Relaxed structures from a DFT study of O at the coincidence interface of Cu(111) with Ti(0001)

They can include metastable forms and reference structures, such as a clean host or a free molecule. Learned potentials proposed many of the starting structures, and made any amorphous part.

A periodic cell (Cu84OTi36), relaxed in r2SCAN with the first 21 atoms held:
121
Lattice="7.5846 4.379 0 -7.5846 4.379 0 0 0 23.9018" pbc="T T T"
Ti -0.795 1.485 19.975
Ti -3.324 2.944 19.976
Ti 1.733 2.944 19.976
Ti -5.852 4.404 19.991
Ti -0.795 4.404 19.991
Ti 4.261 4.404 19.991
Ti -3.324 5.864 19.975
Ti 1.733 5.864 19.975
Ti -0.795 7.323 19.976
Cu -2.06 2.221 22.222
Cu 0.474 2.211 22.222
Cu 2.997 2.221 22.222
Cu -3.33 4.401 22.222
Cu 1.727 4.401 22.222
Cu 6.783 4.401 22.222
Cu -2.054 6.59 22.222
Cu 0.469 6.6 22.222
Cu 3.002 6.59 22.222
Cu -5.852 4.404 22.43
Cu -0.795 4.404 22.43
Cu 4.261 4.404 22.43
Cu -0.794 1.487 0.437
Cu -3.322 5.866 0.439
Cu 1.734 5.866 0.438
Cu 1.735 1.506 0.479
Cu -4.569 3.666 0.479
Cu -2.075 3.667 0.48
Cu 0.488 3.666 0.479
Cu 2.981 3.667 0.48
Cu 5.543 3.666 0.479
Cu -0.793 5.885 0.478
Cu 4.263 5.886 0.478
Cu 0.453 8.046 0.48
Cu 0.468 0.76 2.52
Cu -3.322 2.948 2.541
Cu -0.793 2.945 2.52
Cu 1.736 2.947 2.542
Cu 4.263 2.945 2.524
Cu -4.584 5.138 2.523
Cu -2.059 5.139 2.523
Cu 0.473 5.138 2.522
Cu 2.997 5.139 2.522
Cu 5.529 5.139 2.521
Cu -0.794 7.325 2.541
Cu 1.735 7.324 2.522
Cu -2.054 2.22 4.584
Cu 0.472 2.219 4.583
Cu 3.004 2.218 4.59
Cu -5.849 4.41 4.58
Cu -3.319 4.413 4.589
Cu -0.79 4.407 4.58
Cu 1.74 4.412 4.587
Cu 4.268 4.411 4.58
Cu 6.793 4.411 4.583
Cu -2.058 6.597 4.589
Cu 0.474 6.595 4.587
Cu 2.998 6.6 4.587
Cu -0.789 1.493 6.64
Cu 1.739 1.492 6.64
Cu -4.585 3.69 6.64
Cu -2.053 3.68 6.64
Cu 0.483 3.683 6.637
Cu 3.014 3.681 6.64
Cu 5.534 3.681 6.64
Cu -0.794 5.861 6.64
Cu 4.262 5.874 6.638
Cu 0.475 8.053 6.637
Cu -3.317 5.872 6.662
Cu 1.739 5.871 6.654
Cu 0.475 0.739 8.683
Cu -3.333 2.964 8.686
Cu -0.767 2.963 8.685
Cu 1.76 2.961 8.686
Cu 4.294 2.957 8.724
Cu -2.062 5.117 8.723
Cu 3.002 5.123 8.711
Cu -4.597 5.162 8.724
Cu 0.46 5.152 8.712
Cu 5.512 5.155 8.685
Cu -0.789 7.309 8.685
Cu 1.758 7.34 8.712
Cu 0.541 2.16 10.703
Cu -2.027 2.308 10.707
Cu 6.714 4.394 10.702
Cu 3.057 2.328 10.813
Cu -3.43 4.409 10.808
Cu 1.636 4.42 10.784
Cu -1.984 6.506 10.807
Cu 3.058 6.508 10.78
Cu 0.535 6.692 10.786
Cu -5.853 4.429 10.862
Cu -0.797 4.394 10.861
Cu 4.291 4.411 10.862
Ti 0.116 3.086 13.026
Ti 4.948 5.847 13.029
Ti 0.141 8.654 13.029
Ti -5.019 2.987 13.069
Ti 5.045 2.959 13.105
Ti -2.433 4.445 13.108
Ti 2.625 4.385 13.075
Ti -4.991 5.8 13.108
Ti 0.016 5.83 13.072
O -0.794 1.483 13.397
Ti -0.794 1.489 15.341
Ti -3.344 2.956 15.339
Ti 1.75 2.951 15.341
Ti 1.733 5.865 15.278
Ti -0.8 7.3 15.34
Ti -5.857 4.386 15.378
Ti -0.777 4.405 15.379
Ti 4.253 4.415 15.38
Ti -3.324 5.865 15.355
Ti -5.013 2.945 17.743
Ti 2.585 4.408 17.743
Ti 0.053 5.853 17.743
Ti -2.476 1.477 17.754
Ti 0.045 2.944 17.755
Ti 5.097 2.949 17.753
Ti -7.529 4.407 17.754
Ti -2.465 4.407 17.752
Ti -5.006 5.848 17.751

A periodic cell (Cu84OTi36), relaxed in r2SCAN with the first 21 atoms held:
121
Lattice="7.5846 4.379 0 -7.5846 4.379 0 0 0 23.9018" pbc="T T T"
Ti -0.795 1.485 19.975
Ti -3.324 2.944 19.976
Ti 1.733 2.944 19.976
Ti -5.852 4.404 19.991
Ti -0.795 4.404 19.991
Ti 4.261 4.404 19.991
Ti -3.324 5.864 19.975
Ti 1.733 5.864 19.975
Ti -0.795 7.323 19.976
Cu -2.06 2.221 22.222
Cu 0.474 2.211 22.222
Cu 2.997 2.221 22.222
Cu -3.33 4.401 22.222
Cu 1.727 4.401 22.222
Cu 6.783 4.401 22.222
Cu -2.054 6.59 22.222
Cu 0.469 6.6 22.222
Cu 3.002 6.59 22.222
Cu -5.852 4.404 22.43
Cu -0.795 4.404 22.43
Cu 4.261 4.404 22.43
Cu -0.794 1.488 0.438
Cu -3.322 5.867 0.439
Cu 1.735 5.866 0.439
Cu 1.735 1.507 0.477
Cu -4.569 3.667 0.479
Cu -2.075 3.668 0.48
Cu 0.487 3.667 0.478
Cu 2.981 3.668 0.479
Cu 5.544 3.667 0.479
Cu -0.793 5.886 0.479
Cu 4.263 5.886 0.479
Cu 0.453 8.046 0.48
Cu 0.469 0.76 2.522
Cu -3.321 2.948 2.541
Cu -0.793 2.947 2.521
Cu 1.735 2.949 2.539
Cu 4.263 2.946 2.522
Cu -4.585 5.139 2.521
Cu -2.06 5.14 2.522
Cu 0.472 5.139 2.522
Cu 2.998 5.139 2.521
Cu 5.53 5.139 2.523
Cu -0.793 7.327 2.544
Cu 1.735 7.324 2.522
Cu -2.052 2.221 4.586
Cu 0.471 2.221 4.583
Cu 3.002 2.219 4.583
Cu -5.848 4.408 4.582
Cu -3.321 4.413 4.585
Cu -0.792 4.412 4.582
Cu 1.738 4.413 4.583
Cu 4.268 4.41 4.581
Cu 6.796 4.414 4.588
Cu -2.059 6.601 4.588
Cu 0.474 6.596 4.589
Cu 3 6.597 4.585
Cu -0.788 1.496 6.65
Cu 1.733 1.489 6.634
Cu -4.581 3.679 6.639
Cu -2.056 3.685 6.639
Cu 0.476 3.689 6.633
Cu 3.009 3.68 6.633
Cu 5.541 3.689 6.645
Cu -3.32 5.873 6.65
Cu -0.799 5.875 6.646
Cu 1.74 5.871 6.65
Cu 4.271 5.873 6.639
Cu 0.477 8.051 6.646
Cu 0.468 0.731 8.692
Cu -3.315 2.954 8.704
Cu -0.778 2.973 8.69
Cu 1.742 2.954 8.673
Cu 4.301 2.964 8.693
Cu -4.602 5.144 8.69
Cu -2.064 5.127 8.718
Cu 3.015 5.125 8.688
Cu 0.451 5.167 8.694
Cu 5.524 5.162 8.72
Cu -0.786 7.333 8.727
Cu 1.761 7.331 8.72
Cu 0.507 2.148 10.702
Cu 3.062 2.287 10.708
Cu 1.663 4.433 10.705
Cu -2 2.331 10.787
Cu -3.431 4.407 10.782
Cu 6.69 4.422 10.81
Cu -1.995 6.507 10.807
Cu 3.077 6.508 10.781
Cu 0.536 6.697 10.814
Cu -5.862 4.427 10.857
Cu -0.765 4.422 10.858
Cu 4.269 4.39 10.858
Ti -0.107 2.96 13.026
Ti 2.675 4.526 13.029
Ti -4.945 5.723 13.028
Ti -2.493 1.442 13.072
Ti -5.037 2.977 13.067
Ti 5.124 3.007 13.104
Ti -7.488 4.352 13.11
Ti -2.437 4.408 13.071
Ti -0.017 5.847 13.108
O 1.732 2.945 13.404
Ti -0.815 1.474 15.337
Ti -3.328 2.942 15.282
Ti 1.726 2.945 15.346
Ti -3.301 5.858 15.336
Ti 1.731 5.889 15.335
Ti -5.832 4.4 15.378
Ti -0.807 4.389 15.38
Ti 4.256 4.417 15.38
Ti -0.798 7.322 15.36
Ti -2.487 1.48 17.743
Ti -5.004 2.951 17.743
Ti -2.472 4.396 17.742
Ti 0.051 2.948 17.756
Ti 5.107 2.955 17.753
Ti -7.522 4.396 17.751
Ti 2.583 4.397 17.754
Ti -5.013 5.86 17.754
Ti 0.039 5.853 17.751

A periodic cell (Cu84OTi36), relaxed in r2SCAN with the first 21 atoms held:
121
Lattice="7.5846 4.379 0 -7.5846 4.379 0 0 0 23.9018" pbc="T T T"
Ti -0.795 1.485 19.975
Ti -3.324 2.944 19.976
Ti 1.733 2.944 19.976
Ti -5.852 4.404 19.991
Ti -0.795 4.404 19.991
Ti 4.261 4.404 19.991
Ti -3.324 5.864 19.975
Ti 1.733 5.864 19.975
Ti -0.795 7.323 19.976
Cu -2.06 2.221 22.222
Cu 0.474 2.211 22.222
Cu 2.997 2.221 22.222
Cu -3.33 4.401 22.222
Cu 1.727 4.401 22.222
Cu 6.783 4.401 22.222
Cu -2.054 6.59 22.222
Cu 0.469 6.6 22.222
Cu 3.002 6.59 22.222
Cu -5.852 4.404 22.43
Cu -0.795 4.404 22.43
Cu 4.261 4.404 22.43
Cu -0.792 1.489 0.436
Cu -3.32 5.867 0.436
Cu 1.736 5.867 0.436
Cu 1.737 1.508 0.477
Cu -4.567 3.667 0.477
Cu -2.074 3.669 0.479
Cu 0.489 3.668 0.478
Cu 2.983 3.668 0.479
Cu 5.546 3.667 0.477
Cu -0.791 5.887 0.477
Cu 4.265 5.887 0.477
Cu 0.454 8.047 0.478
Cu 0.472 0.763 2.518
Cu -3.319 2.95 2.539
Cu -0.791 2.947 2.52
Cu 1.738 2.949 2.539
Cu 4.267 2.947 2.519
Cu -4.58 5.14 2.519
Cu -2.056 5.141 2.521
Cu 0.476 5.14 2.521
Cu 2.999 5.141 2.519
Cu 5.532 5.141 2.519
Cu -0.79 7.329 2.539
Cu 1.738 7.326 2.518
Cu -2.051 2.223 4.584
Cu 0.475 2.224 4.582
Cu 3.01 2.221 4.581
Cu -5.842 4.413 4.574
Cu -3.313 4.416 4.582
Cu -0.786 4.413 4.581
Cu 1.743 4.413 4.584
Cu 4.271 4.413 4.576
Cu 6.799 4.418 4.581
Cu -2.05 6.603 4.583
Cu 0.479 6.6 4.583
Cu 3.002 6.601 4.581
Cu -0.788 1.504 6.643
Cu 1.744 1.497 6.63
Cu -4.572 3.688 6.63
Cu -2.045 3.686 6.641
Cu 0.483 3.688 6.642
Cu 3.015 3.681 6.636
Cu 5.543 3.694 6.637
Cu -3.303 5.879 6.643
Cu -0.784 5.875 6.642
Cu 1.743 5.869 6.644
Cu 4.266 5.875 6.636
Cu 0.483 8.064 6.63
Cu 0.471 0.763 8.671
Cu -3.305 2.963 8.692
Cu -0.765 2.97 8.714
Cu 1.747 2.958 8.693
Cu 4.31 2.97 8.702
Cu -2.042 5.131 8.712
Cu 3.005 5.115 8.701
Cu -4.572 5.165 8.672
Cu 0.466 5.157 8.714
Cu 5.513 5.172 8.7
Cu -0.775 7.335 8.692
Cu 1.761 7.329 8.675
Cu 3.066 2.318 10.74
Cu -5.833 4.42 10.705
Cu 6.712 4.429 10.727
Cu 3.071 6.529 10.73
Cu 0.541 2.147 10.782
Cu -1.994 2.329 10.799
Cu -3.404 4.43 10.783
Cu 1.644 4.419 10.788
Cu -1.973 6.524 10.789
Cu 0.539 6.696 10.795
Cu -0.778 4.418 10.877
Cu 4.28 4.419 10.87
Ti 2.639 7.187 13.05
Ti -2.503 1.445 13.083
Ti 2.644 1.606 13.051
Ti 0.014 2.994 13.099
Ti 5.082 2.966 13.082
Ti -2.417 4.39 13.102
Ti 2.615 4.394 13.084
Ti 7.484 4.387 13.05
Ti 0.012 5.801 13.105
O -5.854 4.398 13.372
Ti -5.854 4.399 15.347
Ti 4.259 4.396 15.33
Ti -0.814 1.485 15.353
Ti -3.319 2.926 15.356
Ti 1.73 2.954 15.357
Ti -0.799 4.397 15.387
Ti 1.735 5.844 15.356
Ti -3.316 5.871 15.354
Ti -0.815 7.314 15.357
Ti -2.49 1.464 17.745
Ti 5.096 2.957 17.746
Ti 2.597 4.399 17.745
Ti -5.021 2.964 17.752
Ti 0.038 2.959 17.753
Ti -7.509 4.4 17.751
Ti -2.457 4.399 17.753
Ti -5.021 5.837 17.75
Ti 0.037 5.84 17.753

A periodic cell (Cu84OTi36), relaxed in r2SCAN with the first 21 atoms held:
121
Lattice="7.5846 4.379 0 -7.5846 4.379 0 0 0 23.9018" pbc="T T T"
Ti -0.795 1.485 19.975
Ti -3.324 2.944 19.976
Ti 1.733 2.944 19.976
Ti -5.852 4.404 19.991
Ti -0.795 4.404 19.991
Ti 4.261 4.404 19.991
Ti -3.324 5.864 19.975
Ti 1.733 5.864 19.975
Ti -0.795 7.323 19.976
Cu -2.06 2.221 22.222
Cu 0.474 2.211 22.222
Cu 2.997 2.221 22.222
Cu -3.33 4.401 22.222
Cu 1.727 4.401 22.222
Cu 6.783 4.401 22.222
Cu -2.054 6.59 22.222
Cu 0.469 6.6 22.222
Cu 3.002 6.59 22.222
Cu -5.852 4.404 22.43
Cu -0.795 4.404 22.43
Cu 4.261 4.404 22.43
Cu -0.796 1.467 0.437
Cu -3.324 5.847 0.436
Cu 1.733 5.846 0.434
Cu 1.733 1.488 0.479
Cu -4.57 3.648 0.477
Cu -2.075 3.648 0.476
Cu 0.485 3.646 0.477
Cu 2.98 3.648 0.477
Cu 5.541 3.648 0.476
Cu -0.795 5.868 0.478
Cu 4.261 5.869 0.479
Cu 0.452 8.027 0.474
Cu 0.464 0.724 2.517
Cu -3.323 2.916 2.539
Cu -0.798 2.908 2.52
Cu 1.731 2.911 2.539
Cu 4.258 2.911 2.52
Cu -4.586 5.105 2.522
Cu -2.062 5.105 2.518
Cu 0.469 5.103 2.515
Cu 2.993 5.104 2.517
Cu 5.522 5.105 2.521
Cu -0.798 7.293 2.535
Cu 1.732 7.29 2.513
Cu -2.061 2.168 4.591
Cu 0.464 2.163 4.582
Cu 2.997 2.169 4.591
Cu -5.853 4.359 4.572
Cu -3.319 4.365 4.586
Cu -0.795 4.357 4.573
Cu 1.731 4.359 4.576
Cu 4.253 4.361 4.58
Cu 6.784 4.363 4.578
Cu -2.065 6.55 4.579
Cu 0.468 6.547 4.572
Cu 2.993 6.551 4.573
Cu 1.727 1.417 6.642
Cu -4.582 3.624 6.623
Cu -2.053 3.617 6.643
Cu 0.471 3.606 6.624
Cu 2.989 3.615 6.649
Cu 5.514 3.624 6.629
Cu -0.803 5.804 6.624
Cu 1.731 5.806 6.624
Cu 4.244 5.81 6.639
Cu 0.465 7.995 6.622
Cu -0.8 1.422 6.654
Cu -3.321 5.811 6.656
Cu 0.457 5.033 8.644
Cu 0.448 0.657 8.715
Cu -3.319 2.884 8.692
Cu -0.77 2.877 8.707
Cu 1.724 2.853 8.705
Cu 4.266 2.89 8.716
Cu 2.971 5.045 8.716
Cu -4.588 5.077 8.697
Cu -2.061 5.051 8.719
Cu 5.479 5.089 8.695
Cu -0.833 7.268 8.657
Cu 1.77 7.267 8.657
Cu 0.468 6.485 10.518
Cu 0.502 2.032 10.833
Cu 3.033 2.194 10.78
Cu -1.989 2.254 10.753
Cu -3.419 4.307 10.808
Cu 1.638 4.279 10.795
Cu -5.819 4.36 10.761
Cu 6.617 4.354 10.752
Cu -2.05 6.434 10.813
Cu 3.116 6.409 10.773
Cu -0.794 4.343 10.883
Cu 4.23 4.299 10.888
O 0.929 7.392 12.222
Ti -2.496 1.478 13.062
Ti 2.58 1.509 13.126
Ti 0.066 3.026 13.105
Ti 5.079 3.003 13.125
Ti 2.634 4.41 13.12
Ti -2.423 4.457 13.101
Ti 0.047 5.889 13.071
Ti 0.072 0.086 13.151
Ti -4.976 2.996 13.16
Ti -0.812 1.545 15.341
Ti -3.271 2.967 15.345
Ti -3.326 5.883 15.345
Ti 1.744 2.957 15.35
Ti -5.838 4.442 15.386
Ti -0.779 4.447 15.371
Ti 4.285 4.46 15.362
Ti 1.725 5.875 15.359
Ti -0.787 7.332 15.362
Ti 0.066 0.038 17.75
Ti -5.005 2.965 17.749
Ti -2.481 1.482 17.756
Ti 0.047 2.97 17.753
Ti 5.102 2.965 17.753
Ti -2.457 4.414 17.753
Ti 2.597 4.411 17.754
Ti -5.01 5.858 17.762
Ti 0.049 5.864 17.75

A periodic cell (Cu83OTi36), relaxed in r2SCAN with the first 21 atoms held:
120
Lattice="7.5846 4.379 0 -7.5846 4.379 0 0 0 23.9018" pbc="T T T"
Ti -0.795 1.485 19.975
Ti -3.324 2.944 19.976
Ti 1.733 2.944 19.976
Ti -5.852 4.404 19.991
Ti -0.795 4.404 19.991
Ti 4.261 4.404 19.991
Ti -3.324 5.864 19.975
Ti 1.733 5.864 19.975
Ti -0.795 7.323 19.976
Cu -2.06 2.221 22.222
Cu 0.474 2.211 22.222
Cu 2.997 2.221 22.222
Cu -3.33 4.401 22.222
Cu 1.727 4.401 22.222
Cu 6.783 4.401 22.222
Cu -2.054 6.59 22.222
Cu 0.469 6.6 22.222
Cu 3.002 6.59 22.222
Cu -5.852 4.404 22.43
Cu -0.795 4.404 22.43
Cu 4.261 4.404 22.43
Cu -0.791 1.486 0.442
Cu -3.321 5.865 0.443
Cu 1.736 5.866 0.442
Cu 1.737 1.505 0.485
Cu -4.568 3.666 0.484
Cu -2.073 3.666 0.485
Cu 0.489 3.666 0.484
Cu 2.983 3.666 0.485
Cu 5.545 3.665 0.483
Cu -0.792 5.884 0.484
Cu 4.265 5.885 0.483
Cu 0.455 8.045 0.485
Cu 0.474 0.758 2.533
Cu -0.789 2.943 2.531
Cu 4.266 2.942 2.529
Cu -4.58 5.135 2.533
Cu -2.057 5.136 2.532
Cu 0.476 5.138 2.531
Cu 3 5.138 2.529
Cu 5.534 5.137 2.529
Cu 1.738 7.323 2.533
Cu -3.318 2.946 2.551
Cu 1.739 2.946 2.551
Cu -0.79 7.325 2.551
Cu -2.047 2.216 4.597
Cu 0.478 2.219 4.602
Cu 3.008 2.214 4.599
Cu -5.842 4.407 4.6
Cu -3.314 4.407 4.603
Cu -0.786 4.406 4.593
Cu 1.743 4.411 4.597
Cu 4.271 4.407 4.585
Cu 6.801 4.41 4.598
Cu -2.054 6.595 4.597
Cu 0.477 6.596 4.603
Cu 3.002 6.597 4.599
Cu 3.013 3.675 6.647
Cu 5.542 3.683 6.647
Cu 4.269 5.868 6.648
Cu -0.78 1.492 6.664
Cu 1.741 1.488 6.663
Cu -4.572 3.683 6.665
Cu -2.04 3.671 6.66
Cu 0.486 3.688 6.659
Cu -3.309 5.866 6.665
Cu -0.792 5.865 6.659
Cu 1.743 5.87 6.666
Cu 0.485 8.053 6.663
Cu 0.483 0.728 8.725
Cu 1.745 2.947 8.714
Cu -3.306 2.955 8.716
Cu -0.747 2.954 8.734
Cu 4.313 2.959 8.707
Cu -2.057 5.109 8.734
Cu 3.002 5.105 8.707
Cu -4.599 5.157 8.729
Cu 0.464 5.164 8.734
Cu 5.514 5.165 8.706
Cu -0.774 7.323 8.714
Cu 1.777 7.344 8.731
Cu 3.083 2.33 10.739
Cu 6.682 4.412 10.729
Cu 3.084 6.487 10.737
Cu 0.596 2.057 10.801
Cu -1.982 2.324 10.807
Cu -3.5 4.404 10.803
Cu 1.631 4.407 10.8
Cu -1.972 6.499 10.803
Cu 0.576 6.769 10.808
Cu -0.779 4.407 10.874
Cu 4.281 4.408 10.879
Ti 2.651 1.612 13.027
Ti 7.481 4.399 13.028
Ti 2.645 7.191 13.026
Ti -2.502 1.454 13.088
Ti 0.019 2.997 13.08
Ti 5.088 2.968 13.087
Ti -2.413 4.394 13.083
Ti 2.614 4.4 13.089
Ti 0.014 5.805 13.083
O -5.853 4.403 13.268
Ti -0.805 1.488 15.342
Ti -3.325 2.937 15.345
Ti 1.734 2.949 15.345
Ti -5.853 4.402 15.295
Ti 4.262 4.399 15.331
Ti -3.319 5.868 15.343
Ti 1.736 5.856 15.344
Ti -0.803 7.32 15.345
Ti -0.796 4.401 15.373
Ti -2.489 1.468 17.741
Ti -5.023 2.97 17.738
Ti 0.039 2.962 17.75
Ti 5.097 2.957 17.743
Ti -7.505 4.403 17.737
Ti -2.455 4.401 17.749
Ti 2.595 4.402 17.742
Ti -5.022 5.835 17.737
Ti 0.038 5.841 17.749

A periodic cell (Cu83OTi36), relaxed in r2SCAN with the first 21 atoms held:
120
Lattice="7.5846 4.379 0 -7.5846 4.379 0 0 0 23.9018" pbc="T T T"
Ti -0.795 1.485 19.975
Ti -3.324 2.944 19.976
Ti 1.733 2.944 19.976
Ti -5.852 4.404 19.991
Ti -0.795 4.404 19.991
Ti 4.261 4.404 19.991
Ti -3.324 5.864 19.975
Ti 1.733 5.864 19.975
Ti -0.795 7.323 19.976
Cu -2.06 2.221 22.222
Cu 0.474 2.211 22.222
Cu 2.997 2.221 22.222
Cu -3.33 4.401 22.222
Cu 1.727 4.401 22.222
Cu 6.783 4.401 22.222
Cu -2.054 6.59 22.222
Cu 0.469 6.6 22.222
Cu 3.002 6.59 22.222
Cu -5.852 4.404 22.43
Cu -0.795 4.404 22.43
Cu 4.261 4.404 22.43
Cu -0.81 1.515 0.447
Cu -3.338 5.893 0.446
Cu 1.718 5.894 0.446
Cu 1.719 1.53 0.484
Cu -4.582 3.692 0.489
Cu -2.089 3.694 0.487
Cu 0.472 3.692 0.493
Cu 2.964 3.693 0.487
Cu 5.529 3.693 0.49
Cu -0.808 5.91 0.482
Cu 4.246 5.909 0.484
Cu 0.437 8.074 0.486
Cu 0.44 0.809 2.537
Cu -0.821 2.993 2.543
Cu 4.233 2.994 2.536
Cu -4.611 5.187 2.536
Cu -2.085 5.187 2.534
Cu 0.444 5.186 2.538
Cu 2.965 5.185 2.535
Cu 5.499 5.186 2.537
Cu 1.707 7.374 2.535
Cu -3.348 2.994 2.554
Cu 1.706 2.994 2.56
Cu -0.821 7.375 2.552
Cu -2.096 2.285 4.613
Cu 0.428 2.289 4.619
Cu 2.96 2.287 4.609
Cu -5.887 4.483 4.602
Cu -3.356 4.48 4.599
Cu -0.83 4.479 4.608
Cu 1.69 4.48 4.614
Cu 4.218 4.479 4.601
Cu 6.751 4.484 4.606
Cu -2.098 6.67 4.6
Cu 0.433 6.67 4.601
Cu 2.957 6.667 4.6
Cu -0.846 1.586 6.689
Cu 1.68 1.586 6.682
Cu -4.628 3.777 6.659
Cu -2.102 3.763 6.666
Cu 0.418 3.77 6.695
Cu 2.941 3.766 6.667
Cu 5.473 3.78 6.66
Cu -3.368 5.958 6.664
Cu -0.842 5.968 6.66
Cu 1.682 5.966 6.673
Cu 4.202 5.957 6.67
Cu 0.423 8.157 6.656
Cu -3.377 3.069 8.725
Cu 4.217 3.074 8.712
Cu -2.113 5.22 8.707
Cu 2.924 5.22 8.732
Cu -4.652 5.281 8.729
Cu 0.397 5.262 8.739
Cu 5.447 5.278 8.745
Cu -0.847 7.459 8.71
Cu 1.682 7.45 8.71
Cu 0.392 0.878 8.752
Cu -0.833 3.054 8.783
Cu 1.659 3.057 8.781
Cu -5.892 4.477 10.742
Cu -2.074 6.629 10.722
Cu -2.115 2.444 10.841
Cu 3.02 2.484 10.804
Cu 6.557 4.512 10.805
Cu -3.475 4.568 10.831
Cu 1.569 4.563 10.838
Cu 2.955 6.67 10.756
Cu 0.41 6.817 10.829
Cu -0.867 4.54 10.854
Cu 4.169 4.575 10.898
O 0.986 1.347 12.095
Ti 0.1 2.876 12.752
Ti -4.969 2.9 13.127
Ti -7.471 4.328 13.129
Ti -2.403 4.311 13.096
Ti 2.64 4.373 13.126
Ti -4.956 5.78 13.132
Ti 0.1 5.764 13.095
Ti 5.112 5.803 13.129
Ti -2.468 7.331 13.059
Ti -0.741 1.497 15.289
Ti 1.706 2.91 15.29
Ti -0.725 4.299 15.284
Ti -3.246 5.84 15.33
Ti -0.8 7.255 15.33
Ti -3.324 2.913 15.36
Ti -5.808 4.345 15.377
Ti 4.312 4.329 15.358
Ti 1.773 5.854 15.356
Ti -2.471 1.455 17.747
Ti 0.058 2.934 17.715
Ti -7.514 4.387 17.737
Ti -2.444 4.389 17.746
Ti 2.602 4.384 17.747
Ti -4.999 5.839 17.738
Ti 0.047 5.827 17.744
Ti -5.004 2.943 17.764
Ti -2.473 7.318 17.763

A slab (Cu84OTi36, net moment 8 μB), relaxed in r2SCAN with the first 21 atoms held:
121
Lattice="7.5846 4.379 0 -7.5846 4.379 0 0 0 34.55" pbc="T T F"
Ti -0.796 1.485 13.37
Ti -3.325 2.944 13.371
Ti 1.732 2.944 13.371
Ti -5.853 4.404 13.387
Ti -0.796 4.404 13.387
Ti 4.26 4.404 13.387
Ti -3.324 5.863 13.37
Ti 1.732 5.863 13.37
Ti -0.796 7.323 13.371
Cu -2.06 2.221 15.617
Cu 0.474 2.211 15.617
Cu 2.997 2.221 15.617
Cu -3.33 4.401 15.617
Cu 1.726 4.401 15.617
Cu 6.783 4.401 15.617
Cu -2.054 6.59 15.617
Cu 0.468 6.6 15.617
Cu 3.002 6.59 15.617
Cu -5.853 4.404 15.825
Cu -0.796 4.404 15.825
Cu 4.26 4.404 15.825
O 0.89 1.483 5.411
Ti 0.061 0.051 6.394
Ti 2.545 1.485 6.395
Ti 0.062 2.916 6.393
Ti 5.094 2.959 6.506
Ti -2.495 4.384 6.508
Ti 0.07 5.865 6.509
Ti -2.507 1.486 6.577
Ti -4.994 2.916 6.576
Ti 2.586 4.427 6.576
Ti -0.767 1.484 8.687
Ti 1.718 2.92 8.687
Ti -3.32 2.95 8.748
Ti -5.865 4.423 8.684
Ti -0.79 4.391 8.672
Ti 4.266 4.393 8.741
Ti -3.335 5.863 8.675
Ti 1.725 5.862 8.748
Ti -0.791 7.333 8.675
Ti 0.039 2.958 11.12
Ti -7.519 4.402 11.12
Ti -5.019 5.846 11.12
Ti -2.485 1.467 11.158
Ti -5.021 2.965 11.156
Ti 5.097 2.955 11.153
Ti -2.461 4.406 11.153
Ti 2.591 4.396 11.158
Ti 0.033 5.848 11.153
Cu -0.792 1.486 17.744
Cu -3.32 5.865 17.744
Cu 1.736 5.865 17.744
Cu 1.736 1.505 17.785
Cu -4.569 3.666 17.784
Cu -2.073 3.666 17.786
Cu 0.487 3.666 17.785
Cu 2.983 3.666 17.786
Cu 5.544 3.666 17.784
Cu -0.793 5.884 17.785
Cu 4.264 5.884 17.785
Cu 0.455 8.045 17.786
Cu 0.47 0.758 19.836
Cu -0.792 2.943 19.836
Cu 4.265 2.943 19.836
Cu -4.583 5.137 19.836
Cu -2.058 5.137 19.836
Cu 0.474 5.137 19.836
Cu 2.998 5.137 19.836
Cu 5.53 5.137 19.836
Cu 1.736 7.322 19.836
Cu -3.321 2.947 19.854
Cu 1.736 2.947 19.854
Cu -0.793 7.325 19.854
Cu -2.056 2.215 21.907
Cu 0.47 2.215 21.907
Cu 3.001 2.215 21.907
Cu -5.849 4.405 21.903
Cu -3.321 4.407 21.907
Cu -0.793 4.405 21.903
Cu 1.735 4.407 21.907
Cu 4.264 4.405 21.903
Cu 6.792 4.407 21.907
Cu -2.058 6.594 21.907
Cu 0.473 6.594 21.907
Cu 2.998 6.594 21.907
Cu -0.79 1.488 23.973
Cu 1.738 1.488 23.971
Cu -4.582 3.678 23.971
Cu -2.054 3.677 23.971
Cu 0.474 3.678 23.971
Cu 3.002 3.677 23.971
Cu 5.53 3.678 23.971
Cu -3.318 5.867 23.973
Cu -0.79 5.867 23.971
Cu 1.738 5.867 23.973
Cu 4.266 5.867 23.971
Cu 0.474 8.056 23.971
Cu 0.477 0.76 26.031
Cu -3.315 2.949 26.031
Cu -0.787 2.949 26.031
Cu 1.741 2.949 26.031
Cu 4.269 2.949 26.031
Cu -4.579 5.139 26.031
Cu -2.051 5.139 26.031
Cu 0.477 5.139 26.031
Cu 3.005 5.139 26.031
Cu 5.533 5.139 26.031
Cu -0.787 7.328 26.031
Cu 1.741 7.328 26.031
Cu -2.051 2.219 28.073
Cu 0.477 2.219 28.073
Cu 3.005 2.219 28.073
Cu -5.844 4.409 28.073
Cu -3.315 4.409 28.073
Cu -0.787 4.409 28.073
Cu 1.741 4.409 28.073
Cu 4.269 4.409 28.073
Cu 6.797 4.409 28.073
Cu -2.051 6.598 28.073
Cu 0.477 6.598 28.073
Cu 3.005 6.598 28.073
